Trigonal NbPd2P2 from first principles

This crystal was derived from ZrPd2P2 (P-3m1; itself a constructed crystal) by replacing Zr by Nb.

The geometry is from r2SCAN (our DFT code, 500 eV cutoff) under symmetry constraints. Values from PBEsol (our DFT code) follow a separate relaxation.

Computing times, on virtual CPUs of a shared AMD EPYC server
Method | k-points | One run
r2SCAN (our DFT code) | 11×11×6 | 27 s on 1 CPU
PBEsol (our DFT code) | 11×11×6 | 20 s on 1 CPU
r2SCAN+rVV10 (our DFT code) | 11×11×6 | 22 s on 1 CPU
M11-L (VASP) | 11×11×6 | not given
HSE06 (our DFT code) | 9×9×5 | 40 s on 4 CPUs
HISS (our DFT code) | 9×9×5 | 28 s on 4 CPUs
PBEsol+DMFT (w2dynamics) | 14×14×8 | not given
One run is the wall time to compute the 5-atom cell from scratch, at fixed geometry with those k-points, plus any analysis of its bands, orbitals and charges, which differs between methods. DMFT's k-points and times are for primitive cells, which can have fewer atoms, and one run covers its bands and all the iterations of its loop.

The formation energy's elemental references include orthorhombic P. The plasma energy is the unscreened one, from the bands' slopes on the Fermi surface, which was sampled on a fine grid of its own, and not on the k-mesh. It is not the plasmon's energy, which is shifted by transitions between bands. Among metals that have been measured, Drude fits to optical data mostly come within 10% of such values for simple and noble metals. They are up to about 40% lower for transition metals and their compounds, and lower still for strongly correlated ones. The mean over directions is a root mean square. The product ρλ of resistivity and mean free path follows from the Fermi surface alone, which was sampled on a fine grid of its own, and not on the k-mesh. It assumes one mean free path λ for all electrons, and gives neither ρ nor λ by itself. The smaller it is, the less resistivity a thin film's or wire's surfaces add. As a guide to real films it is rough: among metals that have been measured, fits to resistivity against thickness match it for some, and are larger for most, at times tenfold. The mean over directions is a harmonic one.

The crystal is trigonal (P-3m1). Its primitive cell in POSCAR format:
NbPd2P2
1.0
3.8788 0 0
-1.9394 3.3591 0
0 0 6.0542
P Nb Pd
2 1 2
Direct
0.3333 0.6667 0.7634
0.6667 0.3333 0.2366
0 0 0
0.3333 0.6667 0.3439
0.6667 0.3333 0.6561

Property | Method and value
Formation energy (eV/atom) | r2SCAN gives −0.585, PBEsol gives −0.600
Volume per atom (Å³) | r2SCAN gives 15.78, PBEsol gives 15.41
Drude plasma energy (mean over directions), in eV | r2SCAN gives 4.99, PBEsol gives 4.95
Resistivity times mean free path, ρλ (mean over directions), in 10⁻¹⁶ Ω m² | r2SCAN gives 11.5, PBEsol gives 11.3

It has no band gap in r2SCAN, and the states at the Fermi level are mainly Nb d and Pd d. It has none in HSE06 or HISS either. Dynamical mean-field theory (PBEsol+DMFT in w2dynamics; U = 3 eV and J = 0.48 eV on Nb d; U = 5.1 eV and J = 0.7 eV on Pd d; a static U of 2 eV on P p) describes the paramagnet at 600 K. Such results depend on U and J, and some true Mott insulators stay metals. The paramagnet is a Fermi liquid. It has a mass enhancement of 1.1 and no large unscreened d moment.

At 0 K, PBEsol finds an imaginary vibration in a supercell of 160 atoms, which may only come from too few k-points, though PBEsol in the program VASP finds no imaginary vibration at the zone centre.